Relaxed point defects in SrTe (Pm-3m)

Each is one defect in a periodic cell, named by the atoms that it adds and removes. Nearby atoms may have rearranged, and its site needn't be the most stable one. Unless it was free, the lattice is the bulk crystal's, which may come from another functional.

Br in place of one Te atom (BrSr27Te26, charge +1), relaxed in r2SCAN+rVV10:
54
Lattice="12.1569 0 0 0 12.1569 0 0 0 12.1569" pbc="T T T"
Sr 8.162 0.03 0.047
Sr 8.092 4.081 0.05
Sr 4.019 8.08 0.042
Sr 12.124 8.116 0.062
Br 2.23 1.807 1.46
Te 10.063 6.102 1.994
Te 6.018 6.154 2.014
Te 10.088 10.147 2.01
Te 6.058 10.19 1.955
Te 10.388 2.025 2.071
Te 1.978 5.805 2.113
Te 6.105 2.097 2.178
Te 1.994 10.083 2.151
Sr 8.093 8.138 3.985
Sr 4.088 12.133 4.04
Sr 8.094 0.029 4.102
Sr 8.119 4.086 4.117
Sr 12.051 4.104 4.088
Sr 0.001 8.038 4.124
Sr 4.047 8.123 4.111
Sr 12.063 12.012 4.105
Sr 4.145 4.157 4.155
Te 1.967 2.033 5.541
Te 6.062 10.172 5.994
Te 10.057 1.992 6.148
Te 6.148 6.118 6.065
Te 10.172 6.055 6.065
Te 10.112 10.079 6.065
Te 6.003 2.057 6.233
Te 2.079 6.111 6.187
Te 2.016 10.171 6.211
Sr 12.129 4.098 8.044
Sr 8.14 8.084 8.042
Sr 4.029 0.01 8.084
Sr 12.106 0.024 8.077
Sr 4.058 4.107 8.132
Sr 8.089 4.026 8.165
Sr 0.041 8.146 8.181
Sr 4.074 8.132 8.155
Sr 8.064 12.146 8.153
Te 1.984 2.082 9.817
Te 6.114 10.077 10.047
Te 6.065 6.017 10.122
Te 10.132 6.112 10.096
Te 10.171 10.181 10.125
Te 10.093 2.06 10.199
Te 2.019 6.131 10.238
Te 6.06 1.977 10.274
Te 2.057 10.173 10.255
Sr 4.075 4.047 12.143
Sr 12.123 4.094 12.055
Sr 8.072 8.131 12.091
Sr 0.025 12.143 12.099
Sr 4.158 12.061 12.071

Br in place of one Te atom (BrSr27Te26, charge +1), relaxed in HSE06:
54
Lattice="12.1569 0 0 0 12.1569 0 0 0 12.1569" pbc="T T T"
Sr 8.165 0.03 0.041
Sr 8.093 4.079 0.046
Sr 4.027 8.073 0.039
Sr 12.125 8.113 0.054
Br 2.221 1.821 1.43
Te 6.068 10.185 1.942
Te 6.022 6.149 2.019
Te 10.07 6.099 1.996
Te 10.092 10.144 2.013
Te 10.359 2.024 2.067
Te 1.981 5.832 2.103
Te 6.119 2.095 2.179
Te 1.993 10.074 2.155
Sr 8.09 8.136 3.985
Sr 4.095 12.123 4.049
Sr 8.095 0.02 4.101
Sr 8.113 4.094 4.123
Sr 12.065 4.096 4.079
Sr 4.049 8.124 4.111
Sr 12.147 8.053 4.126
Sr 12.063 12.024 4.108
Sr 4.14 4.153 4.153
Te 1.982 2.027 5.563
Te 6.068 10.165 5.996
Te 10.066 2 6.147
Te 6.139 6.127 6.081
Te 10.156 6.066 6.06
Te 10.105 10.082 6.079
Te 6.016 2.064 6.235
Te 2.072 6.109 6.181
Te 2.007 10.159 6.211
Sr 12.119 4.107 8.049
Sr 4.035 0.006 8.075
Sr 12.102 0.014 8.081
Sr 4.066 4.114 8.137
Sr 8.136 8.089 8.05
Sr 8.09 4.028 8.168
Sr 0.041 8.138 8.178
Sr 4.066 8.128 8.153
Sr 8.068 12.155 8.153
Te 1.973 2.086 9.795
Te 6.118 10.073 10.038
Te 6.077 6.026 10.133
Te 10.124 6.117 10.097
Te 10.165 10.168 10.126
Te 10.097 2.061 10.2
Te 2.022 6.127 10.236
Te 2.065 10.165 10.249
Te 6.057 1.974 10.276
Sr 4.083 4.056 12.144
Sr 12.109 4.102 12.061
Sr 8.077 8.129 12.105
Sr 0.012 12.133 12.098
Sr 4.163 12.052 12.069

Br in place of one Te atom (BrSr27Te26, atomic moments summing to 0.2 μB), relaxed in HSE06:
54
Lattice="12.1569 0 0 0 12.1569 0 0 0 12.1569" pbc="T T T"
Sr 8.173 0.02 0.043
Sr 8.1 4.072 0.049
Sr 4.037 8.052 0.052
Sr 12.134 8.106 0.058
Br 2.197 1.836 1.363
Te 6.076 10.156 1.908
Te 6.049 6.12 2.045
Te 10.097 6.089 1.965
Te 10.109 10.141 2.036
Te 10.344 2.019 2.062
Te 2.007 5.841 2.1
Te 2.001 10.094 2.147
Te 6.096 2.069 2.171
Sr 8.089 8.137 3.98
Sr 4.104 12.105 4.026
Sr 8.1 0.022 4.102
Sr 8.111 4.094 4.114
Sr 12.067 4.1 4.064
Sr 4.044 8.117 4.112
Sr 12.141 8.055 4.117
Sr 12.062 12.021 4.112
Sr 4.151 4.154 4.154
Te 2.003 2.014 5.5
Te 10.134 6.071 6.029
Te 6.063 10.17 5.966
Te 10.092 2.003 6.136
Te 6.117 6.141 6.111
Te 10.1 10.086 6.098
Te 6.045 2.082 6.229
Te 2.05 6.096 6.173
Te 1.999 10.143 6.211
Sr 4.038 0.016 8.049
Sr 12.102 4.108 8.035
Sr 12.097 0.006 8.083
Sr 4.068 4.124 8.137
Sr 8.133 8.095 8.055
Sr 8.071 0.003 8.15
Sr 8.088 4.032 8.174
Sr 0.035 8.136 8.181
Sr 4.061 8.139 8.156
Te 1.973 2.085 9.745
Te 6.124 10.075 10.014
Te 10.125 6.108 10.069
Te 10.176 10.154 10.149
Te 10.097 2.043 10.195
Te 6.074 6.028 10.164
Te 2.026 6.125 10.229
Te 6.053 1.969 10.282
Te 2.076 10.167 10.256
Sr 12.114 4.095 12.043
Sr 4.086 4.044 12.14
Sr 8.091 8.123 12.105
Sr 4.174 12.038 12.061
Sr 0.014 12.126 12.094
